Ge2As2S5 (P-3m1)

This crystal was modelled from Ge2Bi2S5 (P-3m1; itself a constructed crystal) by replacing Bi by As.

Method
We optimised the atoms and lattice with plane-wave r2SCAN+rVV10 in our DFT code, keeping the symmetry. We then ran the hybrid HSE06 (VASP) and revTPSS (VASP) on the result. For comparison we relaxed it with rVV10 (our DFT code).

Computing times, on virtual CPUs of a shared AMD EPYC server
Method | k-points | One run
r2SCAN+rVV10 (our DFT code) | 8×8×2 | 26 s on 1 CPU
r2SCAN+rVV10 (VASP) | 8×8×2 | not given
rVV10 (our DFT code) | 8×8×2 | 19 s on 1 CPU
revTPSS (VASP) | 8×8×2 | not given
HSE06 (VASP) | 4×4×1 | not given
DD-r2SCANH (our DFT code) | 4×4×1 | 29 s on 1 CPU
One run is the wall time to compute the 9-atom cell from scratch, at fixed geometry with those k-points, plus any analysis of its bands, orbitals and charges, which differs between methods. One run of DD-r2SCANH (our DFT code) leaves out the run for its permittivity.

A machine-learned potential finds that this structure, once disturbed, distorts and gains at least 13 meV per atom. The formation energy's elemental references include the S8 molecule.

Structure
The crystal is trigonal (P-3m1). Its primitive cell in POSCAR format:
Ge2As2S5
1.0
3.6842 0 0
-1.8421 3.1906 0
0 0 15.2443
S Ge As
5 2 2
Direct
0 0 0
0.3333 0.6667 0.4038
0.6667 0.3333 0.5962
0.3333 0.6667 0.7928
0.6667 0.3333 0.2072
0.3333 0.6667 0.1055
0.6667 0.3333 0.8945
0 0 0.3187
0 0 0.6813

Ge has 6 S at 2.63 to 2.67 Å; As has 6 S at 2.49 to 2.72 Å.

Properties
Property | r2SCAN+rVV10 | HSE06 | rVV10 | revTPSS
Band gap (eV) | 0.66 | 0.86 | 0.71 | 0.60
Formation energy (eV/atom) | −0.184 | n/a | −0.283 | n/a
Volume per atom (Å³) | 19.91 | n/a | 21.06 | n/a
Harmonic-mean electron mass (m_e) | 0.187 | n/a | 0.289 | 0.273
Harmonic-mean hole mass (m_e) | 0.28 | n/a | 0.29 | n/a
Highest TO phonon at Γ (cm⁻¹) | 314 | n/a | 290 | n/a

In r2SCAN+rVV10 the gap is nearly direct.

Stability
At 0 K, r2SCAN+rVV10 finds it unstable, with imaginary vibration at the zone centre (down to 104i cm⁻¹).